Relaxed surfaces of RbCsHf4Zr4N10 (Pmma)

Miller indices refer to the conventional cell with roughly a = 30.2 Å, b = 3.2 Å, c = 5.6 Å. A slab's termination, or an adsorbate's site, needn't be the most stable one. Unless it was free, the lattice is the bulk crystal's, which may come from another functional.

A (100) slab (4 Cs, 16 Hf, 40 N, 4 Rb and 16 Zr atoms), relaxed in r2SCAN+rVV10 with the first 60 atoms held:
80
Lattice="6.5078 0 0 3.2475 5.6396 0 0 0 46.2897" pbc="T T F"
N 4.871 2.816 12.964
N 8.126 2.816 12.963
N 6.495 5.636 12.963
N 9.749 5.636 12.964
Zr 3.246 1.877 14.275
Zr 6.501 1.877 14.275
Zr 4.871 4.697 14.275
Zr 8.124 4.697 14.275
N 1.621 0.937 15.667
N 4.875 0.937 15.667
N 3.245 3.757 15.667
N 6.499 3.757 15.667
Zr 3.246 1.877 17.06
Zr 6.501 1.877 17.059
Zr 4.871 4.697 17.059
Zr 8.124 4.697 17.06
N 4.871 2.816 18.371
N 8.126 2.816 18.372
N 6.495 5.636 18.372
N 9.749 5.636 18.371
Hf 1.617 0.935 19.796
Hf 4.875 0.937 19.801
Hf 3.245 3.757 19.801
Hf 6.495 3.755 19.796
N 3.248 1.878 20.754
N 6.497 1.875 20.766
N 4.867 4.695 20.766
N 8.126 4.697 20.754
Rb 0 0 23.145
Cs 3.254 0 23.145
Cs 1.624 2.82 23.145
Rb 4.878 2.82 23.145
N 1.63 0.942 25.536
N 4.888 0.945 25.524
N 3.258 3.765 25.524
N 6.507 3.762 25.536
Hf 3.26 1.885 26.494
Hf 6.511 1.883 26.489
Hf 4.88 4.703 26.489
Hf 8.138 4.705 26.494
N 0.006 0.004 27.918
N 3.26 0.003 27.918
N 1.63 2.823 27.918
N 4.884 2.823 27.918
Zr 1.631 0.943 29.229
Zr 4.884 0.943 29.23
Zr 3.254 3.762 29.23
Zr 6.509 3.763 29.229
N 3.257 1.883 30.622
N 6.511 1.883 30.622
N 4.881 4.703 30.622
N 8.134 4.702 30.622
Zr 1.631 0.943 32.015
Zr 4.884 0.943 32.014
Zr 3.254 3.762 32.014
Zr 6.509 3.763 32.015
N 0.006 0.004 33.326
N 3.26 0.003 33.327
N 1.63 2.823 33.327
N 4.884 2.823 33.326
Cs 6.495 5.636 8.187
Rb 3.24 3.754 8.31
N 3.245 1.885 10.581
N 6.499 1.876 10.608
N 4.861 4.691 10.582
N 8.131 4.691 10.582
Hf 1.609 0.941 11.475
Hf 4.881 0.941 11.475
Hf 6.496 3.745 11.475
Hf 3.242 3.755 11.554
Hf 4.883 4.704 34.736
Hf 3.269 1.879 34.815
Hf 6.504 1.879 34.814
Hf 8.137 4.715 34.815
N 1.632 0.935 35.708
N 4.886 0.944 35.682
N 3.264 3.768 35.707
N 6.502 3.768 35.708
Rb 4.885 4.705 37.98
Cs 1.63 2.823 38.103

A (211) slab (8 Cs, 32 Hf, 80 N, 8 Rb and 32 Zr atoms), relaxed in r2SCAN+rVV10 with the first 88 atoms held:
160
Lattice="6.5078 0 0 -3.2475 30.4367 0 0 0 31.1642" pbc="T T F"
Hf -1.627 25.234 12.656
Hf 1.63 25.229 12.657
N -0.012 10.953 12.828
N 3.237 10.966 12.827
N -1.631 15.826 12.795
N 1.628 15.813 12.795
Hf -0.016 1.545 12.966
Hf 3.235 1.551 12.965
N 1.611 8.438 13.309
N 4.865 8.439 13.309
N 0 23.656 13.316
N 3.254 23.655 13.316
Zr -1.629 19.455 13.48
Zr 1.624 19.456 13.479
N 1.607 0.423 13.709
N 4.865 0.435 13.714
N -0.016 5.607 13.732
N 3.238 5.607 13.732
Hf 0 16.593 13.898
Hf 3.25 16.588 13.895
Zr -1.629 22.193 13.996
Zr 1.624 22.192 13.995
Rb 1.617 13.128 14.197
Cs 4.871 13.128 14.197
Cs -0.006 28.347 14.197
Rb 3.248 28.347 14.197
Zr 1.611 4.065 14.398
Zr 4.864 4.064 14.397
Hf -0.016 9.669 14.498
Hf 3.235 9.664 14.495
N -0.004 20.65 14.661
N 3.25 20.65 14.661
N -1.631 25.822 14.679
N 1.628 25.834 14.684
Zr 1.611 6.801 14.914
Zr 4.864 6.802 14.914
N -0.019 2.602 15.078
N 3.235 2.601 15.078
N -1.631 17.818 15.084
N 1.624 17.819 15.085
Hf 0 24.706 15.428
Hf 3.25 24.712 15.427
N 1.607 10.443 15.598
N 4.865 10.431 15.599
N -0.002 15.291 15.566
N 3.247 15.304 15.566
Hf 1.605 1.028 15.736
Hf 4.862 1.023 15.737
N -0.019 7.916 16.08
N 3.235 7.916 16.08
N -1.631 23.133 16.087
N 1.624 23.133 16.087
Zr -0.006 18.934 16.25
Zr 3.249 18.933 16.251
N 1.608 5.084 16.503
N 4.862 5.084 16.503
N -0.012 30.349 16.485
N 3.237 30.337 16.48
Hf -1.63 16.071 16.669
Hf 1.62 16.066 16.666
Zr -0.006 21.67 16.766
Zr 3.249 21.67 16.767
Rb -0.013 12.606 16.968
Cs 3.241 12.606 16.968
Cs -1.636 27.824 16.968
Rb 1.617 27.824 16.968
Zr -0.019 3.542 17.169
Zr 3.234 3.542 17.168
Hf 1.605 9.141 17.266
Hf 4.862 9.146 17.269
N -1.634 20.128 17.432
N 1.62 20.128 17.432
N -0.002 25.312 17.455
N 3.247 25.3 17.45
Zr -0.019 6.278 17.685
Zr 3.234 6.279 17.684
N 1.605 2.079 17.849
N 4.859 2.079 17.849
N -0.007 17.296 17.856
N 3.247 17.296 17.855
Hf -1.63 24.184 18.199
Hf 1.62 24.189 18.198
N 1.617 14.781 18.336
N 4.876 14.769 18.337
N -0.023 9.921 18.369
N 3.235 9.908 18.37
Hf -0.026 0.506 18.507
Hf 3.232 0.5 18.508
Cs -1.542 16.613 7.699
N -0.016 6.588 8.627
N 3.238 6.587 8.626
Zr 1.611 5.121 9.021
Zr 4.864 5.107 9.023
N -0.022 3.629 9.532
N 3.242 3.627 9.53
Zr 4.865 7.812 9.546
Zr 1.612 7.82 9.552
Cs 1.61 27.68 10.005
N 3.285 16.637 10.102
N -0.032 16.825 10.052
Hf 1.609 2.232 10.363
Hf 4.864 2.188 10.365
N -0.017 9.044 10.561
N 3.24 9.044 10.557
N -0.002 1.019 10.894
N 3.221 1.02 10.898
N 1.611 6.117 11.013
N 4.864 6.115 11.012
Rb 3.216 13.985 10.96
Hf 1.622 17.14 11.137
Rb -1.654 28.942 11.113
Hf -1.627 17.171 11.212
Zr -0.018 4.577 11.679
Zr 3.238 4.579 11.679
Hf 4.87 9.99 11.849
Hf 1.606 9.997 11.852
N 0.012 26.211 11.893
N 3.243 26.255 11.93
Zr -0.015 7.318 12.181
Zr 3.238 7.32 12.183
N 1.609 3.091 12.302
N 4.864 3.084 12.291
N -0.002 18.457 12.508
N 3.251 18.467 12.471
N 1.606 7.277 18.656
N 4.861 7.268 18.693
N -0.004 22.643 18.862
N 3.248 22.65 18.874
Zr -1.633 18.415 18.981
Zr 1.62 18.416 18.983
N 1.622 29.917 19.234
Hf -0.002 15.738 19.312
Hf 3.242 15.745 19.315
N -1.655 29.96 19.271
Zr -1.634 21.156 19.485
Zr 1.622 21.157 19.485
Hf -0.017 8.594 20.028
Hf 3.231 8.564 19.953
Rb 0.011 27.23 20.051
Rb 4.896 11.75 20.204
N -0.006 19.618 20.152
N 3.248 19.62 20.152
N -1.616 24.714 20.266
N 1.607 24.715 20.27
N -1.635 16.69 20.607
N 1.622 16.69 20.604
Hf -0.005 23.503 20.801
Hf 3.249 23.547 20.799
N 1.637 8.909 21.113
N 4.828 9.098 21.062
Cs 3.255 28.492 21.16
Zr -0.007 17.915 21.612
Zr 3.248 17.922 21.618
N -1.637 22.108 21.634
N 1.626 22.106 21.632
Zr -0.006 20.614 22.143
Zr 3.249 20.628 22.141
N -1.633 19.147 22.538
N 1.621 19.146 22.537
Cs 3.147 9.121 23.465

A (101) slab (4 Cs, 16 Hf, 40 N, 4 Rb and 16 Zr atoms), relaxed in r2SCAN+rVV10 with the first 44 atoms held:
80
Lattice="3.2571 0 0 0 30.4357 0 0 0 31.1332" pbc="T T F"
Hf 1.629 20.937 12.635
N 0 4.784 12.822
N 1.629 30.356 12.768
Hf 0 14.188 12.967
N 1.629 7.299 13.306
N 0 22.515 13.292
Zr 1.629 26.714 13.458
N 0 10.13 13.727
N 1.629 15.316 13.71
Hf 0 29.576 13.87
Zr 1.629 23.978 13.974
Cs 1.629 2.607 14.183
Rb 0 17.825 14.183
Zr 1.629 11.672 14.391
Hf 0 6.074 14.495
N 0 25.52 14.638
N 1.629 20.335 14.655
Zr 1.629 8.936 14.907
N 0 13.135 15.073
N 1.629 28.351 15.059
Hf 0 21.462 15.398
N 0 0.43 15.544
N 1.629 5.294 15.598
Hf 1.629 14.714 15.73
N 0 7.821 16.074
N 1.629 23.036 16.061
Zr 0 27.236 16.226
N 1.629 10.652 16.495
N 0 15.824 16.475
Hf 1.629 30.103 16.641
Zr 0 24.499 16.741
Rb 0 3.129 16.951
Cs 1.629 18.347 16.951
Zr 0 12.195 17.16
Hf 1.629 6.59 17.26
N 0 20.87 17.427
N 1.629 26.041 17.407
Zr 0 9.457 17.676
N 1.629 13.657 17.841
N 0 28.872 17.828
Hf 1.629 21.979 18.172
N 1.629 0.963 18.304
N 0 5.827 18.358
Hf 0 15.231 18.503
N 0 9.161 8.628
Zr 1.629 10.633 9.017
Zr 1.629 7.93 9.543
N 0 12.115 9.533
N 0 29.614 10.187
Hf 1.629 13.535 10.365
N 0 6.7 10.55
Cs 1.629 17.65 10.685
Rb 0 1.689 10.838
N 0 14.727 10.891
N 1.629 9.63 11.011
Hf 1.629 28.991 11.132
Zr 0 11.164 11.677
Hf 1.629 5.762 11.842
N 0 19.896 11.948
Zr 0 8.422 12.179
N 1.629 12.654 12.292
N 0 27.688 12.473
N 1.629 8.482 18.667
N 0 23.511 18.849
Zr 1.629 27.749 18.955
N 1.629 16.277 19.189
Hf 0 30.42 19.285
Zr 1.629 25.002 19.457
Hf 0 7.184 19.985
N 0 26.538 20.12
N 1.629 21.416 20.244
Rb 0 18.545 20.275
Cs 1.629 3.945 20.499
N 1.629 29.479 20.576
Hf 0 22.62 20.774
N 1.629 6.561 20.945
N 1.629 24.043 21.596
Zr 0 28.24 21.586
Zr 0 25.534 22.112
N 1.629 27.007 22.497

A (301) slab (6 Cs, 24 Hf, 60 N, 6 Rb and 24 Zr atoms), relaxed in r2SCAN+rVV10 with the first 44 atoms held:
120
Lattice="3.2571 0 0 0 34.3551 0 0 0 30.8174" pbc="T T F"
Zr 1.629 18.698 12.562
Zr 0 4.863 12.817
Hf 0 15.856 13.095
N 1.629 9.474 13.443
N 1.629 20.834 13.513
Zr 0 22.509 13.646
N 1.629 32.179 13.555
N 0 6.928 13.807
N 1.629 24.113 13.818
Cs 1.629 12.473 13.917
Hf 0 25.816 13.938
Rb 0 29.651 13.917
Hf 0 33.486 13.895
N 1.629 0.834 14.015
N 0 18.019 14.027
Zr 0 2.438 14.188
N 1.629 4.113 14.32
N 1.629 27.123 14.278
N 1.629 15.473 14.39
Hf 0 9.091 14.738
Zr 0 20.083 15.016
Zr 1.629 6.249 15.271
Hf 1.629 17.235 15.547
N 0 10.851 15.907
N 0 22.22 15.965
N 0 33.578 16.006
Zr 1.629 23.893 16.098
N 1.629 8.315 16.259
N 0 25.498 16.271
Hf 1.629 0.514 16.354
Rb 0 13.859 16.369
Hf 1.629 27.204 16.384
Cs 1.629 31.037 16.369
N 0 2.22 16.467
N 1.629 19.404 16.48
Zr 1.629 3.825 16.641
N 0 28.495 16.732
N 0 5.499 16.773
N 0 16.867 16.832
Hf 1.629 10.483 17.192
Zr 1.629 21.47 17.467
Zr 0 7.635 17.722
Hf 0 18.628 18
N 1.629 12.245 18.348
Cs 1.629 8.973 6.505
Hf 0 13.505 8.261
Rb 0 26.954 8.271
N 1.629 7.237 8.426
N 1.629 29.641 8.623
N 1.629 21.458 8.939
N 1.629 18.332 8.962
Zr 0 19.872 8.968
Hf 0 30.813 8.98
N 0 4.446 9.178
N 1.629 12.817 9.238
N 0 15.224 9.237
N 1.629 32.679 9.211
Hf 0 23.025 9.251
N 1.629 24.393 9.333
Hf 0 6.622 9.408
Zr 0 34.206 9.462
N 1.629 1.288 9.676
Zr 0 17.227 9.923
Zr 1.629 3.677 10.038
Hf 1.629 14.507 10.711
Rb 0 10.751 10.921
N 0 8.012 11.036
N 0 19.523 11.129
N 0 30.857 11.069
Cs 1.629 28.229 11.231
Zr 1.629 21.185 11.271
N 0 22.837 11.355
Hf 1.629 32.108 11.437
N 1.629 5.409 11.543
N 1.629 16.607 11.529
Hf 1.629 24.54 11.456
N 0 33.884 11.572
Zr 1.629 1.199 11.814
N 0 25.774 11.842
N 0 14.087 11.945
N 0 2.698 11.95
Hf 1.629 7.686 12.216
N 1.629 23.584 18.355
N 1.629 0.549 18.469
Zr 0 25.258 18.551
N 0 9.698 18.657
Hf 0 1.798 18.827
N 0 20.867 18.803
N 1.629 26.903 18.751
Hf 0 28.626 18.827
N 1.629 3.519 18.942
Zr 0 5.166 19.047
Rb 0 32.531 19.045
N 1.629 6.819 19.196
N 1.629 18.362 19.218
N 1.629 29.927 19.175
Cs 1.629 15.513 19.479
Hf 0 11.757 19.622
Zr 0 22.752 19.869
Zr 1.629 8.984 20.11
Hf 1.629 19.903 20.688
N 0 24.967 20.879
Zr 1.629 26.727 20.908
N 0 2 20.957
Hf 1.629 3.329 21.037
N 0 13.357 21.107
N 0 28.169 21.081
N 1.629 10.916 21.151
N 1.629 22.272 21.172
Hf 1.629 30.033 21.24
N 0 4.942 21.376
Zr 1.629 6.47 21.409
N 0 8.096 21.46
N 0 31.203 21.596
N 0 19.424 21.726
Hf 1.629 12.718 22.15
Zr 1.629 23.976 22.187
Cs 1.629 33.779 22.227
Zr 0 9.832 22.568
Rb 0 17.772 23.651

A (301) slab (10 Cs, 40 Hf, 100 N, 10 Rb and 40 Zr atoms), relaxed in r2SCAN+rVV10 with the first 44 atoms held:
200
Lattice="3.2571 0 0 0 34.3551 0 0 0 40.6275" pbc="T T F"
Zr 1.629 21.47 17.467
Zr 0 7.635 17.722
Hf 0 18.628 18
N 1.629 12.245 18.348
N 1.629 23.606 18.418
N 1.629 0.596 18.46
Zr 0 25.281 18.551
N 0 9.7 18.712
N 1.629 26.885 18.723
Hf 0 1.903 18.8
Cs 1.629 15.245 18.822
Hf 0 28.588 18.843
Rb 0 32.423 18.822
N 1.629 3.606 18.92
N 0 20.791 18.932
Zr 0 5.21 19.093
N 1.629 6.885 19.225
N 1.629 29.895 19.183
N 1.629 18.245 19.295
Hf 0 11.862 19.643
Zr 0 22.855 19.921
Zr 1.629 9.021 20.176
Hf 1.629 20.007 20.452
N 0 13.623 20.812
N 0 1.995 20.911
N 0 24.992 20.87
Zr 1.629 26.665 21.003
N 1.629 11.086 21.164
N 0 28.27 21.176
Hf 1.629 3.286 21.259
Rb 0 16.631 21.274
Hf 1.629 29.976 21.289
Cs 1.629 33.809 21.274
N 0 4.992 21.372
N 1.629 22.176 21.385
Zr 1.629 6.597 21.546
N 0 31.267 21.637
N 0 8.271 21.678
N 0 19.639 21.737
Hf 1.629 13.255 22.097
Zr 1.629 24.242 22.372
Zr 0 10.407 22.627
Hf 0 21.4 22.905
N 1.629 15.017 23.253
Cs 1.629 5.091 6.594
Hf 0 13.732 8.128
Rb 0 27.043 8.157
N 1.629 7.025 8.553
N 1.629 29.728 8.56
Rb 0 9.754 8.847
N 1.629 18.489 8.937
N 1.629 21.609 8.923
Hf 0 30.896 8.946
N 0 4.277 9.011
Zr 0 20.034 8.959
N 1.629 13.004 9.052
N 0 15.4 9.176
N 1.629 32.744 9.194
Hf 0 23.167 9.251
N 1.629 24.546 9.333
Zr 0 34.253 9.488
Hf 0 6.463 9.615
N 1.629 1.34 9.671
Zr 0 17.379 9.885
Zr 1.629 3.542 10.017
Hf 1.629 14.64 10.618
N 0 8.057 11.045
N 0 30.907 11.035
N 0 19.636 11.126
Cs 1.629 28.266 11.101
Zr 1.629 21.308 11.267
N 0 22.965 11.347
N 1.629 5.446 11.385
Hf 1.629 32.157 11.439
N 1.629 16.742 11.48
Hf 1.629 24.648 11.464
N 0 33.931 11.581
N 0 14.236 11.844
Zr 1.629 1.216 11.891
N 0 2.754 11.915
N 0 25.886 11.864
Hf 1.629 7.727 12.221
Zr 1.629 18.795 12.53
Zr 0 4.864 12.709
Hf 0 15.926 13.077
Cs 1.629 12.127 13.244
N 1.629 9.331 13.523
N 1.629 32.218 13.527
N 1.629 20.888 13.553
Zr 0 22.606 13.604
N 0 6.828 13.837
N 1.629 24.213 13.828
Rb 0 29.61 13.759
Hf 0 25.915 13.95
Hf 0 33.527 13.938
N 0 18.084 13.965
N 1.629 0.822 14.08
Zr 0 2.487 14.256
N 1.629 4.141 14.327
N 1.629 15.535 14.324
N 1.629 27.205 14.301
Hf 0 9.043 14.748
Zr 0 20.149 15.026
Zr 1.629 6.21 15.261
Hf 1.629 17.282 15.538
N 0 10.826 15.881
N 0 22.262 15.948
N 0 33.564 16.03
Rb 0 13.763 16.103
Zr 1.629 23.925 16.101
N 1.629 8.267 16.293
N 0 25.521 16.273
Cs 1.629 31.011 16.307
Hf 1.629 0.52 16.363
Hf 1.629 27.234 16.397
N 0 2.214 16.527
N 1.629 19.401 16.468
Zr 1.629 3.807 16.648
N 0 28.509 16.747
N 0 5.498 16.776
N 0 16.878 16.795
Hf 1.629 10.507 17.166
N 1.629 26.37 23.304
N 1.629 3.359 23.363
Zr 0 28.052 23.449
N 0 12.476 23.618
N 1.629 29.652 23.626
Hf 0 4.654 23.696
Rb 0 0.856 23.799
N 1.629 6.373 23.818
N 0 23.582 23.792
Hf 0 31.36 23.751
Zr 0 7.967 24.003
Cs 1.629 18.153 23.972
N 1.629 9.624 24.146
N 1.629 32.663 24.096
N 1.629 21.06 24.18
Hf 0 14.629 24.539
Zr 0 25.619 24.783
Zr 1.629 11.741 25.047
Hf 1.629 22.783 25.371
N 0 4.739 25.785
N 0 16.355 25.752
N 0 27.74 25.752
Zr 1.629 29.435 25.916
N 1.629 13.806 26.061
N 0 31.034 26.064
Hf 1.629 6.007 26.158
N 1.629 24.98 26.21
Hf 1.629 32.721 26.203
Cs 1.629 2.306 26.317
N 0 7.688 26.287
Zr 1.629 9.296 26.483
N 0 11.006 26.534
N 0 22.469 26.592
N 0 34.021 26.554
Rb 0 19.731 26.95
Hf 1.629 16.012 27.021
Zr 1.629 26.957 27.235
Zr 0 13.122 27.493
Hf 0 24.123 27.861
N 1.629 29.092 28.175
N 1.629 6.012 28.261
N 1.629 17.691 28.299
Zr 0 30.772 28.365
N 0 15.174 28.481
Hf 0 7.27 28.636
N 0 26.34 28.622
N 1.629 32.422 28.561
Hf 0 34.153 28.647
N 1.629 8.972 28.75
Zr 0 10.634 28.833
N 1.629 1.092 29.019
Rb 0 3.713 28.973
N 1.629 12.282 28.976
N 1.629 23.82 29.049
Hf 0 17.205 29.536
Zr 0 28.278 29.669
Zr 1.629 14.426 29.918
Hf 1.629 25.451 30.426
N 0 30.495 30.665
Zr 1.629 32.252 30.71
N 0 7.439 30.769
Hf 1.629 8.782 30.837
N 0 33.69 30.907
N 1.629 16.326 31.033
N 1.629 27.758 31.042
Hf 1.629 1.18 31.088
N 0 18.8 31.089
N 0 10.381 31.169
Zr 1.629 11.911 31.201
N 0 13.514 31.244
Cs 1.629 21.989 31.237
N 0 2.347 31.461
N 0 24.913 31.482
Zr 1.629 29.544 31.97
Cs 1.629 4.924 32.131
Hf 1.629 18.086 32.069
Zr 0 15.202 32.408
Rb 0 26.462 33.631

A (001) slab (4 Cs, 16 Hf, 40 N, 4 Rb and 16 Zr atoms), relaxed in r2SCAN+rVV10 with the first 46 atoms held:
80
Lattice="3.2571 0 0 0 29.9097 0 0 0 31.3923" pbc="T T F"
Rb 0 0 12.879
N 0 4.774 12.886
N 0 10.181 12.886
Rb 0 14.955 12.879
N 0 19.728 12.872
N 0 25.136 12.872
Hf 1.629 3.344 13.824
N 1.629 7.477 13.824
Hf 1.629 11.611 13.824
N 1.629 17.334 13.808
Zr 1.629 21.04 13.813
Zr 1.629 23.824 13.813
N 1.629 27.531 13.808
Hf 0 18.304 14.747
Hf 0 26.56 14.747
N 0 2.391 14.762
Zr 0 6.085 14.763
Zr 0 8.87 14.763
N 0 12.564 14.762
N 0 22.432 14.752
Cs 1.629 0 15.696
N 1.629 4.773 15.703
N 1.629 10.182 15.703
Cs 1.629 14.955 15.696
N 1.629 19.728 15.689
N 1.629 25.137 15.689
Hf 0 3.349 16.645
N 0 7.477 16.641
Hf 0 11.606 16.645
N 0 17.346 16.631
Zr 0 21.039 16.629
Zr 0 23.825 16.629
N 0 27.518 16.631
N 1.629 2.379 17.584
Zr 1.629 6.085 17.579
Zr 1.629 8.869 17.579
N 1.629 12.576 17.584
Hf 1.629 18.299 17.568
N 1.629 22.432 17.568
Hf 1.629 26.566 17.568
Rb 0 0 18.513
N 0 4.774 18.52
N 0 10.181 18.52
Rb 0 14.955 18.513
N 0 19.728 18.506
N 0 25.136 18.506
N 1.629 7.477 8.624
Cs 1.629 16.162 9.049
Cs 1.629 28.702 9.049
Zr 0 6.102 9.289
Zr 0 8.853 9.289
N 1.629 4.734 10.083
N 1.629 10.221 10.083
N 0 17.448 11.005
N 0 27.416 11.005
Hf 0 3.515 11.143
N 0 7.477 11.055
Hf 0 11.44 11.143
N 1.629 2.412 11.913
N 1.629 12.542 11.913
Zr 1.629 6.087 11.992
Zr 1.629 8.868 11.992
Hf 1.629 18.281 11.974
Hf 1.629 26.584 11.974
Zr 1.629 21.046 19.405
Zr 1.629 23.819 19.405
Hf 1.629 3.235 19.484
Hf 1.629 11.719 19.484
N 1.629 17.413 19.461
N 1.629 27.452 19.461
N 0 2.383 20.219
N 0 12.572 20.219
Hf 0 18.474 20.244
Hf 0 26.391 20.244
N 0 22.432 20.34
N 1.629 19.692 21.31
N 1.629 25.172 21.31
Zr 0 21.062 22.11
Zr 0 23.803 22.11
N 1.629 22.432 22.771

A (301) slab (6 Cs, 24 Hf, 60 N, 6 Rb and 24 Zr atoms), relaxed in r2SCAN+rVV10 with the first 44 atoms held:
120
Lattice="3.2571 0 0 0 34.3551 0 0 0 30.84" pbc="T T F"
Hf 1.629 2.168 12.565
Zr 1.629 13.154 12.84
Zr 0 33.675 13.095
Hf 0 10.312 13.373
N 1.629 3.93 13.721
N 1.629 15.29 13.791
N 1.629 26.635 13.833
Zr 0 16.965 13.923
N 0 1.384 14.084
N 1.629 18.569 14.096
Cs 1.629 6.93 14.194
Hf 0 20.272 14.216
Rb 0 24.107 14.194
Hf 0 27.942 14.173
N 0 12.475 14.305
N 1.629 29.645 14.293
Zr 0 31.249 14.466
N 1.629 21.579 14.556
N 1.629 32.924 14.598
N 1.629 9.929 14.668
Hf 0 3.547 15.016
Zr 0 14.54 15.294
Zr 1.629 0.705 15.549
Hf 1.629 11.692 15.824
N 0 5.308 16.184
N 0 16.676 16.243
N 0 28.035 16.284
Zr 1.629 18.35 16.375
N 1.629 2.771 16.537
N 0 19.955 16.549
Rb 0 8.316 16.647
Cs 1.629 25.493 16.647
Hf 1.629 29.326 16.632
Hf 1.629 21.661 16.662
N 0 31.031 16.745
N 1.629 13.86 16.757
Zr 1.629 32.636 16.918
N 0 22.951 17.01
N 0 11.324 17.109
N 0 34.31 17.051
Hf 1.629 4.939 17.47
Zr 1.629 15.926 17.745
Zr 0 2.091 18
Hf 0 13.084 18.278
Cs 1.629 0.051 6.517
Zr 0 31.09 8.378
Hf 0 8.102 8.463
Rb 0 21.358 8.539
N 1.629 1.225 8.853
N 1.629 23.952 8.937
N 1.629 12.811 9.236
Zr 0 14.342 9.229
N 1.629 15.92 9.21
Hf 0 25.119 9.295
N 0 32.845 9.314
N 1.629 7.371 9.404
N 0 9.741 9.533
Hf 0 17.482 9.53
N 1.629 26.964 9.483
N 1.629 18.844 9.617
Zr 0 28.397 9.677
N 1.629 30.149 9.689
Hf 0 0.889 9.947
Zr 0 11.726 10.221
Zr 1.629 32.39 10.667
Rb 0 5.144 10.888
Hf 1.629 8.98 10.968
N 0 2.465 11.35
N 0 13.976 11.403
N 0 25.224 11.379
Zr 1.629 15.635 11.545
Cs 1.629 22.626 11.542
N 0 17.283 11.634
Hf 1.629 18.98 11.741
Hf 1.629 26.5 11.743
N 1.629 34.288 11.748
N 1.629 11.075 11.817
N 0 28.246 11.825
Zr 1.629 29.897 12.014
N 0 20.208 12.129
N 0 8.553 12.204
N 0 31.568 12.189
N 1.629 6.728 18.608
N 1.629 18.038 18.632
N 1.629 29.346 18.735
Zr 0 19.712 18.829
N 0 4.184 19.026
N 1.629 21.356 19.03
N 0 15.314 19.085
Hf 0 23.079 19.105
Hf 0 30.59 19.114
N 1.629 32.307 19.2
Rb 0 26.978 19.322
Zr 0 33.964 19.291
N 1.629 1.268 19.434
N 1.629 12.812 19.496
N 1.629 24.379 19.455
Cs 1.629 10.007 19.697
Hf 0 6.28 19.854
Zr 0 17.207 20.145
Zr 1.629 3.545 20.62
Hf 1.629 14.358 20.964
N 0 19.418 21.156
Zr 1.629 21.178 21.187
N 0 30.779 21.222
N 1.629 5.53 21.309
Hf 1.629 32.132 21.302
N 0 7.893 21.398
N 1.629 16.719 21.449
N 0 22.619 21.361
Hf 1.629 24.484 21.52
Zr 1.629 0.918 21.601
N 0 2.452 21.6
N 0 33.697 21.624
N 0 25.652 21.875
N 0 13.865 22.002
Hf 1.629 7.196 22.359
Zr 1.629 18.425 22.464
Cs 1.629 28.235 22.497
Rb 0 12.186 23.884
